Relaxed structures: F-43m ZnTe(110) on F-43m BeS(110)

2 cells of ZnTe(110) on 3 of BeS(110), with [001] along [1-1-2]; the film is strained by −2.1% and −2.1% in the plane and +1.7% along its normal. The learned potential PET-MAD placed the film on the substrate, for up to three pairs of terminations. DFT then relaxed up to 6 Å on each side of the interface, with the rest of the substrate held and the rest of the film rigid, and the same atoms of each slab alone.

The interface (33 Be, 33 S, 18 Te and 18 Zn atoms), relaxed in r2SCAN+rVV10:
102
Lattice="3.4399 4.8647 0 -6.8798 4.8647 0 0 0 51.84" pbc="T T F"
S -1.722 3.59 6.743
S 1.717 3.59 6.743
S -1.722 8.455 6.743
Be -3.442 4.526 7.234
Be -0.002 4.526 7.234
Be -3.442 9.39 7.234
Be -1.718 2.434 8.493
Be 1.722 2.434 8.493
Be -1.718 7.299 8.493
S 0.002 1.22 8.551
S -3.438 6.085 8.551
S 0.002 6.085 8.551
S -1.719 3.641 10.249
S 1.72 3.641 10.249
S -1.719 8.506 10.249
Be -3.439 4.861 10.279
Be 0.001 4.861 10.279
Be -3.439 9.726 10.279
S 0 1.216 11.972
Be -1.72 2.432 11.972
Be 1.72 2.432 11.972
S -3.44 6.081 11.972
S 0 6.081 11.972
Be -1.72 7.297 11.972
Be 0 0 13.692
S -5.16 3.649 13.692
S -1.72 3.648 13.692
S 1.72 3.648 13.692
Be -3.44 4.865 13.692
Be 0 4.865 13.692
S 0 1.216 15.412
Be -1.72 2.432 15.412
Be 1.72 2.432 15.412
S -3.44 6.081 15.412
S 0 6.081 15.412
Be -1.72 7.297 15.412
Be 0 0 17.132
S -5.16 3.648 17.132
S -1.72 3.648 17.132
S 1.72 3.648 17.132
Be -3.44 4.865 17.132
Be 0 4.865 17.132
S 0 1.216 18.852
Be -1.72 2.432 18.852
Be 1.72 2.432 18.852
S -3.44 6.081 18.852
S 0 6.081 18.852
Be -1.72 7.297 18.852
S -1.721 3.637 20.576
S 1.72 3.641 20.568
Be -3.437 4.861 20.552
Be -0.001 4.86 20.56
S -1.717 8.506 20.571
Be -3.44 9.725 20.55
S -0.002 1.223 22.278
Be -1.725 2.438 22.349
Be 1.719 2.437 22.329
S -3.433 6.092 22.279
S 0 6.079 22.296
Be -1.71 7.304 22.337
Be -3.426 4.559 23.621
Be -3.439 9.41 23.608
Be -0.007 4.569 23.685
S -1.727 3.587 24.097
S 1.721 3.594 24.061
S -1.708 8.479 24.071
Te 0.114 5.389 27.148
Te -3.367 7.717 27.255
Zn 2.535 5.113 27.927
Zn -0.914 7.595 27.93
Zn -0.634 4.318 29.44
Te 0.178 1.832 29.631
Te -3.242 4.271 29.643
Zn -4.086 6.748 29.556
Te 0.161 5.441 31.733
Zn -0.677 0.641 31.809
Zn -4.09 3.05 31.809
Te -3.26 7.905 31.777
Te 0.182 1.826 33.968
Te -3.258 4.258 33.968
Zn -0.655 4.292 33.968
Zn -4.095 6.724 33.968
Zn -0.655 0.643 36.155
Zn -4.095 3.075 36.155
Te 0.182 5.475 36.155
Te -3.258 7.907 36.155
Te 0.182 1.826 38.343
Te -3.258 4.258 38.343
Zn -0.655 4.292 38.343
Zn -4.095 6.724 38.343
Zn -0.665 0.634 40.494
Zn -4.105 3.067 40.494
Te 0.167 5.459 40.548
Te -3.273 7.891 40.548
Te 0.179 1.836 42.67
Te -3.261 4.269 42.67
Zn -0.646 4.317 42.805
Zn -4.086 6.749 42.805
Zn 2.502 5.125 44.361
Zn -0.938 7.557 44.361
Te 0.069 5.331 45.114
Te -3.371 7.764 45.114

The strained slab of F-43m ZnTe(110) alone (18 Te and 18 Zn atoms), relaxed in r2SCAN+rVV10:
36
Lattice="3.4399 4.8647 0 -6.8798 4.8647 0 0 0 32" pbc="T T F"
Te 0.072 5.339 7.039
Te -3.368 7.771 7.039
Zn 2.503 5.13 7.797
Zn -0.937 7.563 7.797
Zn -0.643 4.324 9.351
Zn -4.083 6.756 9.351
Te 0.182 1.842 9.488
Te -3.259 4.274 9.488
Te 0.17 5.469 11.606
Te -3.27 7.901 11.606
Zn -0.662 0.643 11.664
Zn -4.102 3.075 11.664
Te 0.188 1.839 13.815
Te -3.252 4.271 13.815
Zn -0.649 4.304 13.814
Zn -4.089 6.737 13.814
Zn -0.649 0.656 16.002
Zn -4.089 3.088 16.002
Te 0.188 5.488 16.002
Te -3.252 7.92 16.002
Te 0.188 1.839 18.19
Te -3.252 4.271 18.19
Zn -0.649 4.304 18.189
Zn -4.089 6.737 18.189
Zn -0.659 0.647 20.341
Zn -4.099 3.08 20.341
Te 0.173 5.472 20.395
Te -3.267 7.904 20.395
Te 0.185 1.849 22.517
Te -3.255 4.282 22.517
Zn -0.64 4.33 22.652
Zn -4.08 6.762 22.652
Zn 2.508 5.138 24.207
Zn -0.932 7.57 24.207
Te 0.075 5.344 24.961
Te -3.364 7.777 24.961
